Relaxed crystal structures

Na2HgSnS4 (I-4), relaxed in r2SCAN+rVV10:
{"group": "I-4", "cell": {"a": 6.515, "c": 9.853}, "sites": [["Na", "2a", 0, 0, 0], ["Na", "2c", 0, 0.5, 0.25], ["Hg", "2b", 0, 0, 0.5], ["Sn", "2d", 0, 0.5, 0.75], ["S", "8g", 0.2143, 0.2665, 0.626]]}

Hg2SnSiP4 (I-4), relaxed in r2SCAN+rVV10:
{"group": "I-4", "cell": {"a": 5.759, "c": 11.076}, "sites": [["Hg", "2a", 0, 0, 0], ["Hg", "2c", 0, 0.5, 0.25], ["Sn", "2b", 0, 0, 0.5], ["Si", "2d", 0, 0.5, 0.75], ["P", "8g", 0.2257, 0.271, 0.6337]]}

Ag2ZnSnTe4 (I-4), relaxed in r2SCAN+rVV10:
{"group": "I-4", "cell": {"a": 6.388, "c": 12.38}, "sites": [["Ag", "2a", 0, 0, 0], ["Ag", "2c", 0, 0.5, 0.25], ["Zn", "2b", 0, 0, 0.5], ["Sn", "2d", 0, 0.5, 0.75], ["Te", "8g", 0.241, 0.2419, 0.3806]]}

K2MgSnS4 (I-4), relaxed in r2SCAN+rVV10:
{"group": "I-4", "cell": {"a": 7.193, "c": 8.438}, "sites": [["K", "2a", 0, 0, 0], ["K", "2c", 0, 0.5, 0.25], ["Mg", "2b", 0, 0, 0.5], ["Sn", "2d", 0, 0.5, 0.75], ["S", "8g", 0.1684, 0.2648, 0.6082]]}

K2MgSnS4 (C2), no spin, relaxed in r2SCAN+rVV10:
{"group": "I2", "cell": {"a": 7.11, "b": 8.592, "c": 7.141, "beta": 95.16}, "sites": [["K", "2a", 0, 0, 0], ["K", "2b", 0.5, 0.2811, 0], ["Mg", "2a", 0, 0.5429, 0], ["Sn", "2b", 0.5, 0.804, 0], ["S", "4c", 0.2679, 0.6768, 0.1713], ["S", "4c", 0.8285, 0.4582, 0.2612]]}

Na2HgSnS4 (I-4), relaxed in r2SCAN:
{"group": "I-4", "cell": {"a": 6.426, "c": 10.451}, "sites": [["Na", "2a", 0, 0, 0], ["Na", "2c", 0, 0.5, 0.25], ["Hg", "2b", 0, 0, 0.5], ["Sn", "2d", 0, 0.5, 0.75], ["S", "8g", 0.2134, 0.2657, 0.6278]]}

Cu2BeSnSe4 (I-4), relaxed in r2SCAN+rVV10:
{"group": "I-4", "cell": {"a": 5.569, "c": 10.966}, "sites": [["Cu", "2a", 0, 0, 0], ["Cu", "2c", 0, 0.5, 0.25], ["Be", "2b", 0, 0, 0.5], ["Sn", "2d", 0, 0.5, 0.75], ["Se", "8g", 0.2237, 0.2514, 0.3872]]}

Na2ZnSnS4 (I-4), relaxed in r2SCAN+rVV10:
{"group": "I-4", "cell": {"a": 6.455, "c": 9.177}, "sites": [["Na", "2a", 0, 0, 0], ["Na", "2c", 0, 0.5, 0.25], ["Zn", "2b", 0, 0, 0.5], ["Sn", "2d", 0, 0.5, 0.75], ["S", "8g", 0.1995, 0.2502, 0.6166]]}

Li2MgSnSe4 (I-4), relaxed in r2SCAN+rVV10:
{"group": "I-4", "cell": {"a": 5.948, "c": 11.486}, "sites": [["Li", "2a", 0, 0, 0], ["Li", "2c", 0, 0.5, 0.25], ["Mg", "2b", 0, 0, 0.5], ["Sn", "2d", 0, 0.5, 0.75], ["Se", "8g", 0.2444, 0.2491, 0.8762]]}
